Relaxed structures from a DFT study of these cases:
- Hf(NO3)4 adsorbed on amorphous WO3 with 4.1 OH per nm² (a model of tungsten's native oxide)
- the reaction O-H* + Hf(NO3)4 → O-Hf(NO3)3* + HNO3 on amorphous WO3 with 4.1 OH per nm² (a model of tungsten's native oxide)
- the reaction Hf(NO3)4 → Hf(NO3)3* + NO3* on amorphous WO3 with 4.1 OH per nm² (a model of tungsten's native oxide)

They can include metastable forms and reference structures, such as a clean host or a free molecule. Learned potentials proposed many of the starting structures, and made any amorphous part.

A slab (H6HfN4O87W24), relaxed in r2SCAN+rVV10 with the first 41 atoms held:
122
Lattice="13 0 0 -6.5 11.2583 0 0 0 32.5" pbc="T T F"
O 9.265 6.312 6
O 4.03 7.802 6.834
O 5.082 1.396 6.901
O 6.802 7.093 6.996
W 8.525 6.497 7.505
O 9.619 2.319 7.848
W 5.19 7.299 7.954
O -4.59 11.031 8.09
O 8.461 4.839 8.161
O -3.351 7.589 8.39
W 5.209 1.922 8.495
O -0.436 8.037 8.542
O 4.078 3.421 8.591
O 6.772 2.964 8.651
O 0 2.267 8.779
O 4.562 5.848 8.786
O 1.914 5.646 9.039
W 8.707 3.062 9.056
O 5.324 8.605 9.173
O 6.236 0.538 9.312
O -2.498 9.728 9.434
O 3.776 1.086 9.534
O 7.17 6.813 9.628
W -1.751 8.041 9.59
W 3.144 4.679 9.686
W -3.952 10.958 9.659
O -5.116 9.355 10.006
O -2.032 6.262 10.066
O 8.383 1.628 10.191
O 9.856 3.882 10.182
O 2.038 3.284 10.321
W 0.402 2.379 10.408
O 1.269 0.734 10.642
W 6.707 8.163 10.662
O -0.513 4.042 10.75
W 7.045 0.512 11.014
O 11.819 1.503 11.228
O 2.555 7.682 11.188
O 1.342 10.29 11.179
O 3.686 5.254 11.292
O -0.996 8.367 11.286
O 5.67 9.832 11.308
W -1.931 4.938 11.461
O 5.277 7.295 11.64
O 5.387 0.172 11.761
O -3.49 10.393 11.774
O 9.246 5.744 12.01
O 7.753 7.888 12.195
W 5.111 11.234 12.219
W 3.583 7.054 12.37
O 7.251 1.68 12.512
O -0.994 6.099 12.459
O 3.242 1.685 12.621
O 3.455 10.974 12.727
O 0.633 2.8 12.831
O 10.582 3.738 12.777
W 3.874 0.146 12.951
W -0.681 8.172 13.185
O 1.03 8.789 13.287
W 8.767 6.81 13.358
O -2.701 7.684 13.399
O 2.346 6.029 13.467
O 3.583 8.458 13.572
O -1.368 9.676 13.693
O 6.121 11.198 13.655
O 7.21 5.886 13.99
O 4.627 5.87 14.071
O 5.317 0.924 14.214
W 6.811 1.883 14.319
O 6.111 3.485 14.337
W 2.39 9.802 14.432
O 7.932 0.044 14.487
O 8.623 2.797 14.47
W 0.72 3.221 14.514
O -3.712 10.901 14.506
O 2.598 3.509 14.644
O 9.612 5.408 14.609
O 10.954 1.757 14.676
W 10.161 3.687 14.721
O -0.913 4.036 14.751
O -0.48 7.205 14.812
O 8.221 8.188 14.847
W 3.053 5.306 15.08
O 3.966 10.451 15.341
W 6.075 5.47 15.387
H 0.425 5.732 15.401
O 0.454 1.744 15.462
O 1.086 5.011 15.525
H -0.618 7.727 15.641
W -4.635 9.794 15.619
W 11.774 0.478 15.664
O 1.797 8.979 15.822
O 4.45 4.658 16.118
O 6.73 10.453 16.107
O 2.859 6.725 16.207
H 2.29 7.543 16.216
O 6.85 1.799 16.324
O 6.112 6.903 16.285
O 7.205 4.43 16.536
H 7.091 2.726 16.59
O 10.201 3.553 16.573
O -0.704 10.444 16.637
O 4.091 1.289 16.866
O -3.708 9.575 17.022
O 11.399 1.038 17.228
H 10.61 2.886 17.154
O -0.695 8.331 17.22
H 7.506 4.776 17.385
O 2.742 2.886 17.504
N -0.561 9.5 17.5
N 3.789 2.316 17.566
Hf 5.944 0.856 18.108
O 4.738 2.668 18.372
O 8.111 0.482 18.472
O -0.285 9.899 18.661
N 8.376 1.684 18.842
O 7.337 2.453 18.806
O 4.142 0.156 19.223
O 9.455 2.059 19.178
O 5.89 0.785 20.293
N 4.69 0.308 20.381
O 4.157 0.05 21.409

A slab (H6HfN4O87W24), relaxed in r2SCAN+rVV10 with the first 41 atoms held:
122
Lattice="13 0 0 -6.5 11.2583 0 0 0 32.5" pbc="T T F"
O 9.265 6.312 6
O 4.03 7.802 6.834
O 5.082 1.396 6.901
O 6.802 7.093 6.996
W 8.525 6.497 7.505
O 9.619 2.319 7.848
W 5.19 7.299 7.954
O -4.59 11.031 8.09
O 8.461 4.839 8.161
O -3.351 7.589 8.39
W 5.209 1.922 8.495
O -0.436 8.037 8.542
O 4.078 3.421 8.591
O 6.772 2.964 8.651
O 0 2.267 8.779
O 4.562 5.848 8.786
O 1.914 5.646 9.039
W 8.707 3.062 9.056
O 5.324 8.605 9.173
O 6.236 0.538 9.312
O -2.498 9.728 9.434
O 3.776 1.086 9.534
O 7.17 6.813 9.628
W -1.751 8.041 9.59
W 3.144 4.679 9.686
W -3.952 10.958 9.659
O -5.116 9.355 10.006
O -2.032 6.262 10.066
O 8.383 1.628 10.191
O 9.856 3.882 10.182
O 2.038 3.284 10.321
W 0.402 2.379 10.408
O 1.269 0.734 10.642
W 6.707 8.163 10.662
O -0.513 4.042 10.75
W 7.045 0.512 11.014
O 11.819 1.503 11.228
O 2.555 7.682 11.188
O 1.342 10.29 11.179
O 3.686 5.254 11.292
O -0.996 8.367 11.286
O 5.695 9.839 11.316
W -1.925 4.933 11.448
O 5.365 0.168 11.737
O 5.276 7.304 11.651
O -3.511 10.399 11.796
O 9.232 5.724 12.011
O 7.771 7.874 12.169
W 5.134 11.236 12.232
O -1.016 6.119 12.441
W 3.574 7.04 12.373
O 7.226 1.654 12.507
O 3.255 1.688 12.644
O 3.482 10.958 12.715
O 10.64 3.745 12.773
W 3.901 0.145 12.946
O 0.633 2.831 12.858
W -0.718 8.15 13.187
W 8.734 6.776 13.345
O 0.989 8.69 13.338
O 2.366 5.996 13.463
O -2.735 7.666 13.507
O 3.562 8.443 13.584
O -1.409 9.677 13.667
O 6.13 11.191 13.687
O 7.234 5.884 14.036
O 4.645 5.843 14.099
O 5.311 0.913 14.254
W 6.796 1.91 14.335
O 8.621 2.901 14.27
O 7.942 0.01 14.433
O 6.063 3.488 14.359
W 0.713 3.245 14.544
W 2.389 9.773 14.459
O -3.745 10.902 14.538
O 10.926 1.75 14.646
O 9.648 5.445 14.644
O 2.597 3.496 14.718
W 10.138 3.708 14.696
O 8.045 8.297 14.726
O -0.92 4.051 14.794
O -0.507 7.169 14.825
W 3.081 5.301 15.104
H -1.314 6.837 15.248
H 0.474 5.783 15.421
O 3.961 10.449 15.352
O 0.42 1.763 15.486
O 1.103 5.034 15.541
W 6.084 5.486 15.478
W -4.702 9.803 15.585
W 11.739 0.508 15.657
O 1.765 9 15.858
O 6.719 10.482 16.14
O 7.174 1.886 16.192
O 4.446 4.688 16.194
O 2.865 6.753 16.186
H 2.247 7.529 16.221
O 6.092 6.98 16.277
O 10.094 3.464 16.528
H 7.313 3.557 16.625
O 7.194 4.536 16.601
H 7.552 1.13 16.684
O -3.748 9.358 16.986
H 10.504 2.784 17.095
O 11.333 1.068 17.218
O -0.777 10.95 17.238
O -1.335 8.422 17.3
O 3.14 0.488 17.525
O -1.833 6.307 17.502
N -1.916 7.44 17.891
O 1.289 11.112 17.921
N 0.155 10.731 18.089
O 3.346 2.546 18.243
N 3.587 1.386 18.344
Hf -2.365 10.011 18.508
O -2.599 7.801 18.908
O -0.223 10.104 19.131
O 4.313 0.869 19.267
O -4.234 10.083 19.643
O -2.379 9.812 20.686
N -3.66 9.916 20.796
O -4.246 9.87 21.824

A slab (H6HfN4O87W24), relaxed in r2SCAN+rVV10 with the first 41 atoms held:
122
Lattice="13 0 0 -6.5 11.2583 0 0 0 32.5" pbc="T T F"
O 9.265 6.312 6
O 4.03 7.802 6.834
O 5.082 1.396 6.901
O 6.802 7.093 6.996
W 8.525 6.497 7.505
O 9.619 2.319 7.848
W 5.19 7.299 7.954
O -4.59 11.031 8.09
O 8.461 4.839 8.161
O -3.351 7.589 8.39
W 5.209 1.922 8.495
O -0.436 8.037 8.542
O 4.078 3.421 8.591
O 6.772 2.964 8.651
O 0 2.267 8.779
O 4.562 5.848 8.786
O 1.914 5.646 9.039
W 8.707 3.062 9.056
O 5.324 8.605 9.173
O 6.236 0.538 9.312
O -2.498 9.728 9.434
O 3.776 1.086 9.534
O 7.17 6.813 9.628
W -1.751 8.041 9.59
W 3.144 4.679 9.686
W -3.952 10.958 9.659
O -5.116 9.355 10.006
O -2.032 6.262 10.066
O 8.383 1.628 10.191
O 9.856 3.882 10.182
O 2.038 3.284 10.321
W 0.402 2.379 10.408
O 1.269 0.734 10.642
W 6.707 8.163 10.662
O -0.513 4.042 10.75
W 7.045 0.512 11.014
O 11.819 1.503 11.228
O 2.555 7.682 11.188
O 1.342 10.29 11.179
O 3.686 5.254 11.292
O -0.996 8.367 11.286
O 5.683 9.838 11.302
W -1.925 4.936 11.445
O 5.266 7.311 11.644
O 5.379 0.158 11.746
O -3.492 10.375 11.766
O 9.222 5.708 12.005
O 7.746 7.882 12.201
W 5.133 11.237 12.221
O -1.003 6.108 12.433
W 3.569 7.045 12.383
O 7.247 1.655 12.521
O 3.246 1.666 12.593
O 3.476 10.984 12.72
O 0.572 2.728 12.796
O 10.636 3.729 12.768
W 3.886 0.13 12.929
W -0.699 8.195 13.177
W 8.765 6.789 13.338
O 1.009 8.813 13.327
O -2.715 7.692 13.351
O 2.301 6.085 13.506
O 3.582 8.472 13.571
O -1.406 9.695 13.72
O 6.141 11.186 13.662
O 4.61 5.837 14.062
O 7.247 5.907 14.051
O 5.291 0.936 14.231
W 6.795 1.896 14.338
O 8.66 2.88 14.383
O 6.104 3.494 14.35
O 2.565 3.589 14.381
W 2.409 9.814 14.427
O 7.97 0.067 14.469
W 0.719 3.223 14.464
O -3.817 10.883 14.455
O 9.691 5.444 14.601
O 11.051 1.812 14.65
W 10.19 3.709 14.687
O -0.806 4.21 14.7
O -0.52 7.186 14.747
H -0.826 6.263 14.783
O -4.749 8.24 14.858
W 3.025 5.303 15.095
O 4.016 10.498 15.326
O 0.517 1.765 15.449
W 6.045 5.501 15.421
W 11.828 0.501 15.642
W -4.554 9.79 15.67
O 1.832 9.054 15.853
O 1.289 4.671 15.953
O 4.39 4.649 16.127
O 6.852 10.557 16.131
O 7.051 1.832 16.237
O 2.766 6.755 16.158
O 5.967 6.991 16.218
H 2.219 7.587 16.185
H 0.676 5.262 16.416
O 10.277 3.534 16.528
O 7.099 4.567 16.625
H 7.439 1.073 16.685
H 7.193 3.592 16.686
O -3.237 9.701 16.848
H 10.671 2.825 17.072
O 11.431 1.07 17.206
O -1.003 6.056 17.257
O -2.963 7.007 17.349
N -1.731 6.919 17.664
O 7.791 8.509 17.652
O -1.341 7.841 18.474
O 5.778 8.885 18.476
N 6.932 8.702 18.652
Hf -3.341 8.713 18.802
O -1.905 10.356 19.102
O -4.001 10.782 19.243
N 3.698 0.009 19.256
O 3.941 1.164 19.389
O 7.534 8.665 19.76
O -3.466 6.819 19.94
O -2.942 8.637 20.951
N -3.176 7.369 21.073
O -3.124 6.783 22.101

A slab (H6HfN4O87W24), relaxed in r2SCAN+rVV10 with the first 41 atoms held:
122
Lattice="13 0 0 -6.5 11.2583 0 0 0 32.5" pbc="T T F"
O 9.265 6.312 6
O 4.03 7.802 6.834
O 5.082 1.396 6.901
O 6.802 7.093 6.996
W 8.525 6.497 7.505
O 9.619 2.319 7.848
W 5.19 7.299 7.954
O -4.59 11.031 8.09
O 8.461 4.839 8.161
O -3.351 7.589 8.39
W 5.209 1.922 8.495
O -0.436 8.037 8.542
O 4.078 3.421 8.591
O 6.772 2.964 8.651
O 0 2.267 8.779
O 4.562 5.848 8.786
O 1.914 5.646 9.039
W 8.707 3.062 9.056
O 5.324 8.605 9.173
O 6.236 0.538 9.312
O -2.498 9.728 9.434
O 3.776 1.086 9.534
O 7.17 6.813 9.628
W -1.751 8.041 9.59
W 3.144 4.679 9.686
W -3.952 10.958 9.659
O -5.116 9.355 10.006
O -2.032 6.262 10.066
O 8.383 1.628 10.191
O 9.856 3.882 10.182
O 2.038 3.284 10.321
W 0.402 2.379 10.408
O 1.269 0.734 10.642
W 6.707 8.163 10.662
O -0.513 4.042 10.75
W 7.045 0.512 11.014
O 11.819 1.503 11.228
O 2.555 7.682 11.188
O 1.342 10.29 11.179
O 3.686 5.254 11.292
O -0.996 8.367 11.286
O 5.684 9.832 11.305
W -1.929 4.932 11.45
O 5.282 7.297 11.643
O 5.365 0.159 11.736
O -3.512 10.394 11.795
O 9.224 5.743 12.016
O 7.755 7.915 12.215
W 5.112 11.23 12.215
O -1.01 6.11 12.434
W 3.576 7.043 12.373
O 7.219 1.655 12.503
O 3.258 1.693 12.605
O 3.459 10.959 12.702
O 10.611 3.746 12.77
W 3.899 0.155 12.932
O 0.627 2.816 12.851
W -0.714 8.155 13.183
O 0.999 8.708 13.304
W 8.742 6.798 13.354
O 2.361 6.001 13.455
O -2.71 7.665 13.474
O 3.57 8.445 13.577
O -1.404 9.677 13.683
O 6.103 11.197 13.669
O 7.227 5.929 14.048
O 4.637 5.846 14.094
O 5.297 0.926 14.242
W 6.783 1.927 14.334
O 8.604 2.885 14.317
O 6.063 3.511 14.317
O 7.913 0 14.424
W 2.36 9.768 14.439
W 0.705 3.229 14.536
O -3.784 10.938 14.515
O 10.906 1.754 14.641
O 9.634 5.44 14.631
O 2.588 3.486 14.69
W 10.131 3.711 14.702
O -0.928 4.039 14.778
O -0.459 7.157 14.792
O -4.759 8.246 14.928
W 3.071 5.29 15.091
H -1.23 6.935 15.349
O 3.932 10.448 15.34
H 0.471 5.776 15.357
O 0.411 1.744 15.476
O 1.091 5.024 15.518
W 6.072 5.495 15.47
W 11.709 0.499 15.639
W -4.679 9.859 15.629
O 1.743 8.982 15.835
O 6.68 10.448 16.083
O 7.094 1.858 16.2
O 4.435 4.674 16.176
O 2.851 6.735 16.184
H 2.242 7.52 16.193
O 6.06 6.978 16.289
O 10.118 3.489 16.538
H 7.249 3.547 16.646
O 7.165 4.528 16.599
H 7.043 1.051 16.751
O -1.416 8.778 16.895
H 10.5 2.782 17.091
O -1.995 6.678 17.055
O -3.765 9.805 17.123
O 4.171 0.893 17.234
O 11.325 1.053 17.209
N -1.953 7.792 17.52
O 2.573 2.34 17.622
O -0.087 10.98 17.682
N 3.134 1.321 17.886
Hf -2.05 10.304 18.416
N 0.639 10.208 18.451
O 1.824 10.25 18.467
O -2.441 8.099 18.651
O 2.783 0.531 18.828
O -0.088 9.443 19.165
O 5.172 0.447 19.988
O -2.54 10.005 20.49
N -1.923 11.063 20.933
O 4.589 0.124 22.073

A slab (H6HfN4O87W24), relaxed in r2SCAN+rVV10 with the first 41 atoms held:
122
Lattice="13 0 0 -6.5 11.2583 0 0 0 32.5" pbc="T T F"
O 9.265 6.312 6
O 4.03 7.802 6.834
O 5.082 1.396 6.901
O 6.802 7.093 6.996
W 8.525 6.497 7.505
O 9.619 2.319 7.848
W 5.19 7.299 7.954
O -4.59 11.031 8.09
O 8.461 4.839 8.161
O -3.351 7.589 8.39
W 5.209 1.922 8.495
O -0.436 8.037 8.542
O 4.078 3.421 8.591
O 6.772 2.964 8.651
O 0 2.267 8.779
O 4.562 5.848 8.786
O 1.914 5.646 9.039
W 8.707 3.062 9.056
O 5.324 8.605 9.173
O 6.236 0.538 9.312
O -2.498 9.728 9.434
O 3.776 1.086 9.534
O 7.17 6.813 9.628
W -1.751 8.041 9.59
W 3.144 4.679 9.686
W -3.952 10.958 9.659
O -5.116 9.355 10.006
O -2.032 6.262 10.066
O 8.383 1.628 10.191
O 9.856 3.882 10.182
O 2.038 3.284 10.321
W 0.402 2.379 10.408
O 1.269 0.734 10.642
W 6.707 8.163 10.662
O -0.513 4.042 10.75
W 7.045 0.512 11.014
O 11.819 1.503 11.228
O 2.555 7.682 11.188
O 1.342 10.29 11.179
O 3.686 5.254 11.292
O -0.996 8.367 11.286
O 5.681 9.838 11.3
W -1.93 4.935 11.44
O 5.268 7.31 11.643
O 5.39 0.148 11.762
O -3.491 10.375 11.793
O 9.232 5.716 12.019
O 7.751 7.884 12.196
W 5.125 11.235 12.217
O -1.002 6.108 12.42
W 3.572 7.05 12.383
O 7.251 1.677 12.504
O 3.254 1.659 12.605
O 3.468 10.981 12.712
O 0.58 2.713 12.809
O 10.644 3.73 12.767
W 3.894 0.128 12.956
W -0.7 8.173 13.176
W 8.764 6.805 13.348
O 1.018 8.797 13.311
O -2.706 7.696 13.357
O 2.304 6.07 13.498
O 3.581 8.47 13.572
O -1.378 9.676 13.746
O 6.132 11.185 13.661
O 7.254 5.901 14.045
O 4.612 5.85 14.059
O 5.315 0.955 14.231
W 6.802 1.932 14.32
O 6.103 3.525 14.327
O 7.945 0.065 14.449
O 8.665 2.904 14.364
O 2.579 3.563 14.389
W 2.367 9.808 14.407
W 0.73 3.19 14.481
O -3.709 10.926 14.547
O 11.039 1.819 14.64
O 9.707 5.454 14.615
W 10.197 3.72 14.679
O -0.791 4.196 14.705
H -0.723 6.167 14.674
O -0.484 7.112 14.707
O 8.236 8.221 14.846
W 3.025 5.293 15.081
O 3.969 10.506 15.315
W 6.047 5.53 15.419
O 0.51 1.727 15.462
W 11.779 0.492 15.64
W -4.648 9.811 15.626
O 1.805 9.056 15.848
O 1.297 4.652 15.933
O 4.398 4.672 16.128
O 2.743 6.744 16.148
H 2.197 7.577 16.14
O 6.713 10.46 16.112
O 7.086 1.896 16.216
O 5.991 7.033 16.197
H 0.657 5.232 16.385
O 10.28 3.546 16.534
O 7.1 4.591 16.622
H 7.277 1.079 16.688
H 7.19 3.614 16.668
H 10.627 2.771 17.022
O -0.982 8.614 16.967
O -0.747 10.784 16.976
O -3.75 9.588 17.064
O 11.372 1.072 17.199
O -0.658 5.911 17.521
N -1.005 9.773 17.542
O -3.336 6.774 17.636
O -0.475 3.871 18.302
N -0.854 4.989 18.423
O 7.669 7.016 18.507
N 8.839 7.144 18.564
Hf -1.587 7.52 18.726
O -1.336 9.704 18.784
O -1.485 5.436 19.446
O 0.464 7.541 19.472
O -3.542 7.682 19.579
N 0.118 7.812 20.697
O -1.166 7.887 20.832
O 0.89 7.967 21.579

A slab (H6HfN4O87W24), relaxed in r2SCAN+rVV10 with the first 41 atoms held:
122
Lattice="13 0 0 -6.5 11.2583 0 0 0 32.5" pbc="T T F"
O 9.265 6.312 6
O 4.03 7.802 6.834
O 5.082 1.396 6.901
O 6.802 7.093 6.996
W 8.525 6.497 7.505
O 9.619 2.319 7.848
W 5.19 7.299 7.954
O -4.59 11.031 8.09
O 8.461 4.839 8.161
O -3.351 7.589 8.39
W 5.209 1.922 8.495
O -0.436 8.037 8.541
O 4.078 3.421 8.591
O 6.772 2.964 8.651
O 0 2.267 8.779
O 4.562 5.848 8.786
O 1.914 5.646 9.039
W 8.707 3.062 9.056
O 5.324 8.605 9.173
O 6.236 0.538 9.312
O -2.498 9.728 9.434
O 3.776 1.086 9.534
O 7.17 6.813 9.628
W -1.751 8.041 9.59
W 3.144 4.679 9.686
W -3.952 10.958 9.659
O -5.116 9.355 10.006
O -2.032 6.262 10.066
O 8.383 1.628 10.191
O 9.856 3.882 10.182
O 2.038 3.284 10.321
W 0.402 2.379 10.408
O 1.269 0.734 10.642
W 6.707 8.163 10.662
O -0.513 4.042 10.75
W 7.045 0.512 11.014
O 11.819 1.503 11.228
O 2.555 7.682 11.188
O 1.342 10.29 11.179
O 3.686 5.254 11.291
O -0.996 8.367 11.286
O 5.672 9.809 11.312
W -1.923 4.942 11.454
O 5.283 7.27 11.633
O 5.394 0.198 11.778
O -3.476 10.391 11.757
O 9.25 5.738 12.019
O 7.749 7.862 12.186
W 5.106 11.229 12.193
O -0.979 6.111 12.447
W 3.594 7.045 12.356
O 7.285 1.672 12.53
O 3.456 10.97 12.711
O 3.189 1.625 12.757
O 0.672 2.897 12.832
O 10.627 3.758 12.786
W 3.842 0.078 13.02
W -0.649 8.155 13.174
O 1.072 8.689 13.302
W 8.778 6.811 13.358
O -2.699 7.7 13.419
O 2.438 6.016 13.508
O 12.619 0.007 13.619
O 3.634 8.454 13.561
O -1.303 9.681 13.657
O 7.262 5.867 14.077
O 5.331 0.911 14.249
O 4.722 5.861 14.177
W 6.826 1.866 14.327
O 7.959 0.001 14.449
O 8.643 2.899 14.38
O 6.105 3.476 14.406
W 2.448 9.779 14.427
W 0.749 3.301 14.518
O -3.687 10.723 14.522
O 9.671 5.472 14.638
O 10.952 1.796 14.678
O 2.635 3.537 14.749
W 10.17 3.735 14.719
O 8.148 8.262 14.745
O -0.887 4.087 14.772
O -0.506 7.244 14.861
W 3.131 5.326 15.152
O 4.025 10.467 15.311
O 0.463 1.815 15.444
H 0.481 5.824 15.421
O 1.128 5.088 15.535
W 6.163 5.36 15.477
H -1.195 7.493 15.501
W 11.82 0.524 15.604
O 1.869 8.979 15.833
W -4.586 9.63 15.833
O 6.86 10.545 15.951
O 7.121 1.757 16.232
O 4.5 4.654 16.216
O -2.508 8.879 16.165
O 2.938 6.744 16.28
H 2.368 7.563 16.283
O 6.307 6.809 16.478
O 10.198 3.543 16.564
O 7.224 4.348 16.574
H 7.445 0.969 16.68
H 7.309 3.363 16.657
N -2.165 9.904 16.873
H 10.627 2.877 17.127
O -3.154 10.706 17.066
O 11.482 1.02 17.204
O -1.067 10.087 17.289
O -4.904 8.698 17.355
O 4.88 8.635 18.133
Hf 6.775 7.577 18.46
O 5.395 5.838 18.705
O 8.259 5.997 18.666
N 5.154 9.591 18.978
O 4.371 10.42 19.3
O 6.361 9.519 19.419
N 9.005 6.646 19.519
O -2.961 6.222 19.922
O 8.5 7.771 19.858
N 5.253 5.995 19.974
O 5.936 7.003 20.418
O 4.577 5.303 20.661

A slab (H6HfN4O87W24), relaxed in r2SCAN+rVV10 with the first 41 atoms held:
122
Lattice="13 0 0 -6.5 11.2583 0 0 0 32.5" pbc="T T F"
O 9.265 6.312 6
O 4.03 7.802 6.834
O 5.082 1.396 6.901
O 6.802 7.093 6.996
W 8.525 6.497 7.505
O 9.619 2.319 7.848
W 5.19 7.299 7.954
O -4.59 11.031 8.09
O 8.461 4.839 8.161
O -3.351 7.589 8.39
W 5.209 1.922 8.495
O -0.436 8.037 8.542
O 4.078 3.421 8.591
O 6.772 2.964 8.651
O 0 2.267 8.779
O 4.562 5.848 8.786
O 1.914 5.646 9.039
W 8.707 3.062 9.056
O 5.324 8.605 9.173
O 6.236 0.538 9.312
O -2.498 9.728 9.434
O 3.776 1.086 9.534
O 7.17 6.813 9.628
W -1.751 8.041 9.59
W 3.144 4.679 9.686
W -3.952 10.958 9.659
O -5.116 9.355 10.006
O -2.032 6.262 10.066
O 8.383 1.628 10.191
O 9.856 3.882 10.182
O 2.038 3.284 10.321
W 0.402 2.379 10.408
O 1.269 0.734 10.642
W 6.707 8.163 10.662
O -0.513 4.042 10.75
W 7.045 0.512 11.014
O 11.819 1.503 11.228
O 2.555 7.682 11.188
O 1.342 10.29 11.179
O 3.686 5.254 11.292
O -0.996 8.367 11.286
O 5.689 9.841 11.314
W -1.924 4.936 11.452
O 5.273 7.304 11.646
O 5.369 0.147 11.748
O -3.508 10.399 11.801
O 9.224 5.714 12
O 7.762 7.87 12.167
W 5.122 11.234 12.229
W 3.576 7.041 12.372
O 7.212 1.662 12.503
O -1.011 6.118 12.46
O 3.253 1.693 12.628
O 3.467 10.956 12.707
O 10.636 3.746 12.771
W 3.899 0.155 12.947
O 0.627 2.819 12.866
W -0.715 8.151 13.194
W 8.733 6.767 13.337
O 0.998 8.755 13.272
O 2.344 6.003 13.459
O -2.751 7.676 13.459
O 3.563 8.442 13.579
O -1.401 9.658 13.713
O 6.114 11.183 13.686
O 7.208 5.896 14.026
O 4.619 5.845 14.089
O 5.302 0.913 14.251
W 6.788 1.921 14.332
O 8.61 2.891 14.266
O 7.934 0.026 14.437
O 6.047 3.493 14.357
W 2.355 9.772 14.419
O -3.756 10.902 14.531
W 0.699 3.225 14.553
O 9.62 5.435 14.628
O 10.903 1.735 14.652
O 2.579 3.489 14.734
W 10.127 3.707 14.698
O 8.045 8.295 14.72
O -0.942 4.02 14.801
O -0.489 7.198 14.828
W 3.05 5.306 15.095
O 3.937 10.43 15.343
H 0.402 5.748 15.395
O 0.403 1.743 15.494
O 1.064 5.026 15.521
W 6.061 5.506 15.466
W -4.705 9.797 15.58
W 11.711 0.484 15.654
H -0.792 7.628 15.661
O 1.721 8.974 15.808
O 6.715 10.465 16.137
O 7.151 1.895 16.196
O 4.424 4.704 16.181
O 2.828 6.744 16.194
H 2.234 7.544 16.174
O 6.065 7.001 16.262
O 10.066 3.459 16.53
H 7.292 3.581 16.623
O 7.172 4.56 16.595
H 7.583 1.147 16.651
O -3.727 9.344 16.97
H 10.484 2.78 17.091
O -0.676 10.817 17.103
O 11.31 1.04 17.218
O -1.326 8.27 17.188
O 3.28 0.478 17.442
O -1.701 6.166 17.664
O 1.375 11.031 17.818
N -1.843 7.323 17.916
N 0.254 10.612 17.963
N 3.784 1.358 18.246
O 3.585 2.525 18.156
Hf -2.276 9.967 18.415
O -2.5 7.78 18.906
O -0.123 9.962 18.993
O 4.516 0.81 19.15
O -4.105 10.132 19.599
O -2.239 9.808 20.603
N -3.51 9.968 20.743
O -4.073 9.968 21.784
